Relaxed crystal structures

Ti6SiS14 (R-3), relaxed in HSE06+D3:
{"group": "R-3", "cell": {"a": 8.869, "c": 18.195}, "sites": [["Si", "3a", 0, 0, 0], ["Ti", "18f", 0.4313, 0.2902, 0], ["S", "18f", 0.1825, 0.227, 0.0733], ["S", "18f", 0.6155, 0.5213, 0.078], ["S", "6c", 0, 0, 0.4116]]}

Ti6PNS13 (R3), relaxed in HSE06+D3:
{"group": "R3", "cell": {"a": 8.795, "c": 18.029}, "sites": [["P", "3a", 0, 0, -0.0025], ["Ti", "9b", 0.1585, 0.452, 0.0054], ["Ti", "9b", 0.4346, 0.2928, -0.0005], ["S", "9b", 0.1794, 0.2206, 0.0721], ["S", "9b", 0.8174, 0.7787, 0.929], ["S", "9b", 0.6082, 0.5185, 0.0803], ["S", "9b", 0.3897, 0.4782, 0.9199], ["N", "3a", 0, 0, 0.3798], ["S", "3a", 0, 0, 0.5844]]}

Ti15P2S31 (R3m), relaxed in HSE06+D3:
{"group": "R3m", "cell": {"a": 13.419, "c": 18.165}, "sites": [["P", "3a", 0, 0, -0.001], ["Ti", "18c", 0.2539, -0.0023, -0.0011], ["Ti", "9b", 0.4996, 0.5004, 0], ["Ti", "9b", 0.2527, 0.7473, 0.0016], ["Ti", "9b", 0.75, 0.25, 0.0016], ["P", "3a", 0, 0, 0.4148], ["S", "9b", 0.0772, 0.9228, 0.0711], ["S", "9b", 0.583, 0.417, 0.0776], ["S", "9b", 0.833, 0.167, 0.076], ["S", "18c", 0.0818, 0.4152, 0.0784], ["S", "3a", 0, 0, 0.5897], ["S", "9b", 0.9227, 0.0773, 0.9279], ["S", "9b", 0.4174, 0.5826, 0.9227], ["S", "9b", 0.1678, 0.8322, 0.9223], ["S", "18c", 0.9164, 0.5836, 0.9218]]}

NiTi6S14 (R-3), relaxed in HSE06+D3:
{"group": "R-3", "cell": {"a": 8.826, "c": 18.148}, "sites": [["Ni", "3a", 0, 0, 0], ["Ti", "18f", 0.428, 0.286, 0], ["S", "18f", 0.1813, 0.2254, 0.0742], ["S", "18f", 0.6162, 0.5224, 0.0781], ["S", "6c", 0, 0, 0.4117]]}

Ti13P2S27 (R3), relaxed in HSE06+D3:
{"group": "R3", "cell": {"a": 8.87, "c": 36.213}, "sites": [["P", "3a", 0, 0, -0.0002], ["Ti", "9b", 0.854, 0.5597, 0.0021], ["Ti", "9b", 0.5659, 0.7069, 0], ["S", "9b", 0.8225, 0.7806, 0.0361], ["S", "9b", 0.1799, 0.2202, 0.9647], ["S", "9b", 0.3868, 0.4824, 0.0399], ["S", "9b", 0.6128, 0.5204, 0.9614], ["P", "3a", 0, 0, 0.7096], ["S", "3a", 0, 0, 0.2935], ["Ti", "3a", 0, 0, 0.5001], ["Ti", "9b", 0.4286, 0.2863, 0.4997], ["Ti", "9b", 0.5714, 0.7138, 0.5], ["S", "9b", 0.8093, 0.7615, 0.5387], ["S", "9b", 0.3811, 0.476, 0.5388], ["S", "3a", 0, 0, 0.205], ["S", "9b", 0.1901, 0.2379, 0.4612], ["S", "9b", 0.6189, 0.5243, 0.4609], ["S", "3a", 0, 0, 0.7943]]}

Ti6BS13Cl (R3), relaxed in HSE06+D3:
{"group": "R3", "cell": {"a": 8.912, "c": 18.371}, "sites": [["B", "3a", 0, 0, 0.0734], ["Ti", "9b", 0.1192, 0.4097, -0.0035], ["Ti", "9b", 0.4278, 0.2814, -0.0008], ["S", "9b", 0.1766, 0.2236, 0.0804], ["S", "9b", 0.8053, 0.7542, 0.9245], ["S", "9b", 0.6164, 0.5194, 0.078], ["S", "9b", 0.3745, 0.4714, 0.9287], ["Cl", "3a", 0, 0, 0.4117], ["S", "3a", 0, 0, 0.5917]]}

Ti13P2S27 (P3), no spin, relaxed in HSE06+D3:
{"group": "P3", "cell": {"a": 8.859, "c": 11.021}, "sites": [["P", "1a", 0, 0, -0.0005], ["Ti", "3d", 0.8541, 0.5598, 0.0045], ["Ti", "3d", 0.5658, 0.7072, 0.0001], ["S", "3d", 0.8221, 0.7792, 0.118], ["S", "3d", 0.1795, 0.2209, 0.8836], ["S", "3d", 0.3872, 0.4818, 0.1308], ["S", "3d", 0.6129, 0.5211, 0.8716], ["P", "1c", "2/3", "1/3", 0.1389], ["S", "1b", "1/3", "2/3", 0.8694], ["Ti", "1a", 0, 0, 0.5003], ["Ti", "3d", 0.4282, 0.2854, 0.5002], ["Ti", "3d", 0.5719, 0.7145, 0.5], ["S", "3d", 0.8093, 0.7617, 0.6276], ["S", "3d", 0.3803, 0.4756, 0.6278], ["S", "1c", "2/3", "1/3", 0.6275], ["S", "3d", 0.1904, 0.2382, 0.3725], ["S", "3d", 0.6196, 0.5236, 0.3718], ["S", "1b", "1/3", "2/3", 0.3729]]}

Ti13P2S27 (P3), relaxed in HSE06+D3:
{"group": "P3", "cell": {"a": 8.858, "c": 11.013}, "sites": [["P", "1a", 0, 0, -0.0004], ["Ti", "3d", 0.8541, 0.5598, 0.0044], ["Ti", "3d", 0.5657, 0.7071, 0.0002], ["S", "3d", 0.8221, 0.7791, 0.1181], ["S", "3d", 0.1794, 0.2209, 0.8836], ["S", "3d", 0.3871, 0.4817, 0.1309], ["S", "3d", 0.6131, 0.5211, 0.8715], ["P", "1c", "2/3", "1/3", 0.139], ["S", "1b", "1/3", "2/3", 0.8694], ["Ti", "1a", 0, 0, 0.5003], ["Ti", "3d", 0.4282, 0.2854, 0.5002], ["Ti", "3d", 0.5719, 0.7145, 0.5], ["S", "3d", 0.8093, 0.7617, 0.6278], ["S", "3d", 0.3804, 0.4756, 0.6279], ["S", "1c", "2/3", "1/3", 0.6277], ["S", "3d", 0.1904, 0.2382, 0.3725], ["S", "3d", 0.6195, 0.5235, 0.3717], ["S", "1b", "1/3", "2/3", 0.3728]]}

Ti13P2S27 (P1), relaxed in HSE06+D3:
{"group": "P1", "cell": {"a": 8.863, "b": 8.865, "c": 11.523, "alpha": 86.76, "beta": 77.2, "gamma": 119.93}, "sites": [["P", "1a", 0.9748, 0.9928, 0.003], ["P", "1a", 0.7464, 0.7402, 0.1222], ["Ti", "1a", 0.8296, 0.5612, 0.0031], ["Ti", "1a", 0.4114, 0.288, 0.0018], ["Ti", "1a", 0.6873, 0.1379, 0], ["Ti", "1a", 0.5418, 0.7004, 0.004], ["Ti", "1a", 0.2728, 0.8549, -0.0007], ["Ti", "1a", 0.1159, 0.4342, -0.0003], ["S", "1a", 0.1514, 0.0043, 0.1191], ["S", "1a", 0.8839, 0.1449, 0.1191], ["S", "1a", 0.2036, 0.2472, 0.8856], ["S", "1a", 0.8052, 0.9864, 0.8831], ["S", "1a", 0.0718, 0.8504, 0.8838], ["S", "1a", 0.3062, 0.4362, 0.1311], ["S", "1a", 0.4427, 0.868, 0.1305], ["S", "1a", 0.0165, 0.5731, 0.1306], ["S", "1a", 0.5865, 0.2904, 0.1326], ["S", "1a", 0.6429, 0.5497, 0.8712], ["S", "1a", 0.5144, 0.1265, 0.8708], ["S", "1a", 0.9398, 0.4199, 0.8701], ["S", "1a", 0.3659, 0.6991, 0.8689], ["Ti", "1a", -0.0936, 0.2814, 0.5003], ["Ti", "1a", 0.3347, 0.5678, 0.5003], ["Ti", "1a", 0.6204, 0.4242, 0.4997], ["Ti", "1a", 0.7634, -0.1472, 0.5003], ["Ti", "1a", 0.4779, -0.0041, 0.4995], ["Ti", "1a", 0.1919, 0.1392, 0.5001], ["Ti", "1a", 0.0485, 0.7105, 0.4995], ["S", "1a", 0.6605, 0.0065, 0.6279], ["S", "1a", 0.089, 0.2925, 0.6277], ["S", "1a", 0.8032, 0.4353, 0.6271], ["S", "1a", 0.2314, 0.7218, 0.6275], ["S", "1a", 0.3749, 0.1494, 0.6271], ["S", "1a", -0.0539, -0.136, 0.6277], ["S", "1a", 0.5167, 0.5768, 0.6279], ["S", "1a", 0.1514, 0.5563, 0.3727], ["S", "1a", 0.7236, 0.27, 0.3721], ["S", "1a", 0.0084, 0.1273, 0.3727], ["S", "1a", 0.5804, -0.1587, 0.3722], ["S", "1a", 0.4381, 0.4149, 0.3719], ["S", "1a", 0.8649, 0.6991, 0.3719], ["S", "1a", 0.2938, -0.0149, 0.3721]]}
